Relaxed structures: R-3m CdCl2(0001) on P3221 SiO2(01-11)

8 cells of CdCl2(0001) on 3 of SiO2(01-11), with [5-4-10] along [10-1-1]; the film is strained by +2.8% and −4.8% in the plane and +1.3% along its normal. The learned potential PET-MAD placed the film on the substrate, for up to three pairs of terminations. DFT then relaxed up to 6 Å on each side of the interface, with the rest of the substrate held and the rest of the film rigid, and the same atoms of each slab alone.

The interface (32 Cd, 64 Cl, 108 O and 54 Si atoms), relaxed in r2SCAN+rVV10:
258
Lattice="7.311 6.8404 0 -7.311 6.8404 0 0 0 56" pbc="T T F"
O -1.329 5.478 6.994
O 3.545 5.478 6.994
O 1.108 12.318 6.994
O -3.066 3.472 7.793
O 1.808 3.472 7.793
O -0.629 10.313 7.793
Si -2.143 4.816 8.108
Si 2.731 4.816 8.108
Si 0.294 11.656 8.108
O -0.113 1.616 8.258
O -2.55 8.456 8.258
O 2.324 8.456 8.258
Si 1.31 2.265 8.678
Si -1.127 9.106 8.678
Si 3.747 9.106 8.678
O -5.008 7.83 8.807
O -0.134 7.83 8.807
O 4.74 7.83 8.807
O -3.228 5.864 8.897
O 1.646 5.864 8.897
O -0.791 12.705 8.897
Si -3.504 7.403 8.964
Si 1.37 7.403 8.964
Si 6.244 7.403 8.964
O -1.294 4.306 9.466
O 3.58 4.306 9.466
O 1.143 11.146 9.466
O 1.1 2.708 10.239
O -1.337 9.549 10.239
O 3.537 9.549 10.239
O -0.722 0.84 10.909
O -3.159 7.68 10.909
O 1.715 7.68 10.909
Si -1.28 4.703 10.997
Si 3.594 4.703 10.997
Si 1.157 11.543 10.997
O -5.162 5.973 11.281
O -0.288 5.973 11.281
O 4.586 5.973 11.281
Si 0.173 2.236 11.431
Si -2.264 9.077 11.431
Si 2.61 9.077 11.431
O -2.695 5.136 11.632
O 2.179 5.136 11.632
O -0.258 11.976 11.632
O -0.857 3.386 11.86
Si -3.714 6.329 11.852
Si 1.16 6.329 11.852
Si 6.034 6.329 11.852
O -3.294 10.226 11.86
O 1.58 10.226 11.86
O 1.107 1.922 12.687
O -1.33 8.762 12.687
O 3.544 8.762 12.687
O -3.767 6.646 13.427
O 1.107 6.646 13.427
O 5.981 6.646 13.427
Si 1.132 2.183 14.282
Si -1.305 9.024 14.282
Si 3.569 9.024 14.282
O -0.762 5.115 14.431
O 4.112 5.115 14.431
O 1.675 11.955 14.431
O -2.782 3.445 14.603
O 2.092 3.444 14.603
O -0.345 10.285 14.603
Si -4.701 6.402 14.718
Si 0.173 6.402 14.718
Si 5.047 6.402 14.718
O -0.345 2.519 14.833
O -2.782 9.36 14.833
O 2.092 9.36 14.833
O -5.636 7.689 15.005
O -0.762 7.689 15.005
O 4.112 7.689 15.005
Si -1.305 3.78 15.153
Si 3.569 3.78 15.153
Si 1.132 10.621 15.153
O -3.767 6.158 16.008
O 1.107 6.158 16.008
O 5.981 6.158 16.008
O -1.33 4.042 16.749
O 3.544 4.042 16.749
O 1.107 10.882 16.749
Si -3.742 6.419 17.604
Si 1.132 6.419 17.604
Si 6.006 6.419 17.604
O 1.675 2.51 17.752
O -0.762 9.351 17.752
O 4.112 9.351 17.752
O -0.345 0.84 17.924
O -2.782 7.68 17.924
O 2.092 7.68 17.924
Si -2.264 3.797 18.04
Si 2.61 3.797 18.04
Si 0.173 10.638 18.04
O -5.219 6.755 18.154
O -0.345 6.755 18.154
O 4.529 6.755 18.154
O -3.199 5.085 18.327
O 1.675 5.085 18.327
O -0.762 11.925 18.327
Si 1.132 1.176 18.475
Si -1.305 8.016 18.475
Si 3.569 8.016 18.475
O -1.33 3.553 19.33
O 3.544 3.553 19.33
O 1.107 10.393 19.33
O 1.107 1.437 20.07
O -1.33 8.277 20.07
O 3.544 8.277 20.07
Si 3.598 3.814 20.932
Si -1.301 3.86 20.915
O 1.607 6.741 20.922
Si 1.154 10.655 20.927
O -3.158 6.725 21.05
O -0.294 5.048 21.208
O -5.179 5.067 21.209
O 6.534 6.779 21.184
O 4.575 5.057 21.264
Si 2.553 7.99 21.312
Si 0.267 1.129 21.402
Si -2.246 8.026 21.362
O -2.757 4.143 21.5
O 2.116 4.163 21.465
O -0.309 11.014 21.485
O -3.202 9.302 21.645
O 1.691 9.314 21.644
Si -3.732 5.429 21.822
Si 1.173 5.442 21.78
O -0.746 2.502 21.883
Si -1.288 12.231 21.895
O 3.411 7.564 22.595
O -5.99 7.744 22.573
O -1.224 7.808 22.575
O 1.174 5.765 23.349
O -3.754 5.731 23.38
O -1.268 12.456 23.479
Si -1.154 2.725 23.741
O -0.758 4.224 23.956
O 4.62 9.301 23.984
Si 3.611 8.019 24.136
Si -6.023 8.003 24.191
Si -1.192 8.052 24.176
O 4.027 4.263 24.349
O -0.27 1.588 24.425
O 1.739 11.058 24.427
O 2.161 2.477 24.488
O -0.205 9.283 24.518
Si 0.213 5.395 24.637
O -2.688 8.468 24.613
Si -4.537 5.444 24.798
Si 5.101 5.433 24.82
O 2.257 8.498 24.837
O -0.749 6.685 24.864
O -5.538 6.74 25.008
O 4.265 6.827 24.951
Si -3.667 9.688 24.971
Si 1.226 9.711 25.121
O 0.928 4.926 25.937
O -3.533 5.171 25.949
O -1.508 11.879 26.159
Cl -3.632 9.7 27.037
Cl 1.064 10.006 27.133
Cl -1.038 7.282 27.802
Cd -2.792 5.335 27.912
Cl 2.765 6.915 27.864
Cl -2.794 2.816 28.023
Cd 4.825 5.095 28.078
Cd 0.841 5.297 28.053
Cl 0.76 2.768 28.272
Cl -4.7 6.834 28.569
Cl 6.495 6.867 28.638
Cd 2.815 8.7 29.795
Cl -0.882 10.523 29.841
Cd -1.054 2.358 30.039
Cl 3.151 4.52 30.092
Cl -1.041 4.957 30.127
Cd -4.686 8.956 30.109
Cd -0.975 7.979 30.241
Cd 0.818 12.513 30.15
Cl 2.572 10.991 30.946
Cl 1.17 7.466 31.236
Cl 0.787 1.068 31.547
Cl 4.605 8.05 31.451
Cl -2.985 7.829 31.575
Cl -0.992 2.287 34.296
Cl -2.82 5.707 34.296
Cl 0.835 5.707 34.296
Cl 4.491 5.707 34.296
Cl -4.648 9.127 34.296
Cl -0.992 9.127 34.296
Cl 2.663 9.127 34.296
Cl 0.835 12.548 34.296
Cd 0.835 1.133 35.758
Cd -4.649 4.553 35.758
Cd -0.993 4.553 35.758
Cd 2.662 4.553 35.758
Cd -2.821 7.973 35.758
Cd 0.835 7.973 35.758
Cd 4.49 7.973 35.758
Cd -0.993 11.393 35.758
Cl -2.821 3.398 37.219
Cl 0.835 3.398 37.219
Cl -4.648 6.818 37.219
Cl -0.993 6.818 37.219
Cl 2.663 6.818 37.219
Cl 6.318 6.818 37.219
Cl -2.821 10.238 37.219
Cl 0.835 10.238 37.219
Cl 0.835 1.147 40.164
Cl -4.648 4.567 40.164
Cl -0.992 4.567 40.164
Cl 2.663 4.567 40.164
Cl -2.82 7.987 40.164
Cl 0.835 7.987 40.164
Cl 4.491 7.987 40.164
Cl -0.992 11.408 40.164
Cd -2.821 3.413 41.625
Cd 0.835 3.413 41.625
Cd -4.649 6.833 41.625
Cd -0.993 6.833 41.625
Cd 2.662 6.833 41.625
Cd 6.318 6.833 41.625
Cd -2.821 10.253 41.625
Cd 0.835 10.253 41.625
Cl -0.993 2.258 43.086
Cl -2.821 5.678 43.086
Cl 0.835 5.678 43.086
Cl 4.49 5.678 43.086
Cl -4.648 9.098 43.086
Cl -0.993 9.098 43.086
Cl 2.663 9.098 43.086
Cl 0.835 12.519 43.086
Cl -2.825 3.527 46.029
Cl 0.831 3.527 46.029
Cl -4.653 6.947 46.029
Cl -0.997 6.947 46.029
Cl 2.658 6.947 46.029
Cl 6.314 6.947 46.029
Cl -2.825 10.367 46.029
Cl 0.831 10.367 46.029
Cd -0.999 2.367 47.487
Cd -2.826 5.787 47.487
Cd 0.829 5.787 47.487
Cd 4.485 5.787 47.487
Cd -4.654 9.207 47.487
Cd -0.999 9.207 47.487
Cd 2.657 9.207 47.487
Cd 0.829 12.628 47.487
Cl 0.828 1.21 48.95
Cl -4.655 4.63 48.95
Cl -1 4.63 48.95
Cl 2.656 4.63 48.95
Cl -2.827 8.05 48.95
Cl 0.828 8.05 48.95
Cl 4.484 8.05 48.95
Cl -1 11.47 48.95

The strained slab of R-3m CdCl2(0001) alone (32 Cd and 64 Cl atoms), relaxed in r2SCAN+rVV10:
96
Lattice="7.311 6.8404 0 -7.311 6.8404 0 0 0 33.6" pbc="T T F"
Cl -2.809 3.32 6.528
Cl 0.847 3.32 6.528
Cl -4.637 6.74 6.528
Cl -0.981 6.74 6.528
Cl 2.674 6.74 6.528
Cl 6.33 6.74 6.528
Cl -2.809 10.161 6.528
Cl 0.847 10.161 6.528
Cd -0.981 2.166 7.994
Cd -2.808 5.586 7.994
Cd 0.847 5.586 7.994
Cd 4.503 5.586 7.994
Cd -4.636 9.006 7.994
Cd -0.981 9.006 7.994
Cd 2.675 9.006 7.994
Cd 0.847 12.426 7.994
Cl 0.847 1.006 9.45
Cl -4.636 4.426 9.45
Cl -0.981 4.426 9.45
Cl 2.675 4.426 9.45
Cl -2.808 7.846 9.45
Cl 0.847 7.846 9.45
Cl 4.503 7.846 9.45
Cl -0.981 11.266 9.45
Cl -0.979 2.276 12.418
Cl -2.806 5.697 12.418
Cl 0.849 5.697 12.418
Cl 4.505 5.697 12.418
Cl -4.634 9.117 12.418
Cl -0.979 9.117 12.418
Cl 2.677 9.117 12.418
Cl 0.849 12.537 12.418
Cd 0.848 1.122 13.88
Cd -4.635 4.542 13.88
Cd -0.98 4.542 13.88
Cd 2.676 4.542 13.88
Cd -2.807 7.962 13.88
Cd 0.848 7.962 13.88
Cd 4.504 7.962 13.88
Cd -0.98 11.383 13.88
Cl -2.807 3.387 15.341
Cl 0.849 3.387 15.341
Cl -4.635 6.808 15.341
Cl -0.979 6.808 15.341
Cl 2.676 6.808 15.341
Cl 6.332 6.808 15.341
Cl -2.807 10.228 15.341
Cl 0.849 10.228 15.341
Cl 0.849 1.136 18.285
Cl -4.634 4.556 18.285
Cl -0.979 4.556 18.285
Cl 2.677 4.556 18.285
Cl -2.806 7.977 18.285
Cl 0.849 7.977 18.285
Cl 4.505 7.977 18.285
Cl -0.979 11.397 18.285
Cd -2.807 3.402 19.747
Cd 0.848 3.402 19.747
Cd -4.635 6.822 19.747
Cd -0.98 6.822 19.747
Cd 2.676 6.822 19.747
Cd 6.332 6.822 19.747
Cd -2.807 10.242 19.747
Cd 0.848 10.242 19.747
Cl -0.979 2.247 21.208
Cl -2.807 5.668 21.208
Cl 0.849 5.668 21.208
Cl 4.504 5.668 21.208
Cl -4.635 9.088 21.208
Cl -0.979 9.088 21.208
Cl 2.676 9.088 21.208
Cl 0.848 12.508 21.208
Cl -2.811 3.516 24.151
Cl 0.844 3.516 24.151
Cl -4.639 6.936 24.151
Cl -0.984 6.936 24.151
Cl 2.672 6.936 24.151
Cl 6.327 6.936 24.151
Cl -2.811 10.356 24.151
Cl 0.844 10.356 24.151
Cd -0.985 2.357 25.609
Cd -2.813 5.777 25.609
Cd 0.843 5.777 25.609
Cd 4.498 5.777 25.609
Cd -4.64 9.197 25.609
Cd -0.985 9.197 25.609
Cd 2.671 9.197 25.609
Cd 0.843 12.617 25.609
Cl 0.842 1.199 27.072
Cl -4.641 4.619 27.072
Cl -0.986 4.619 27.072
Cl 2.67 4.619 27.072
Cl -2.814 8.04 27.072
Cl 0.842 8.04 27.072
Cl 4.497 8.04 27.072
Cl -0.986 11.46 27.072
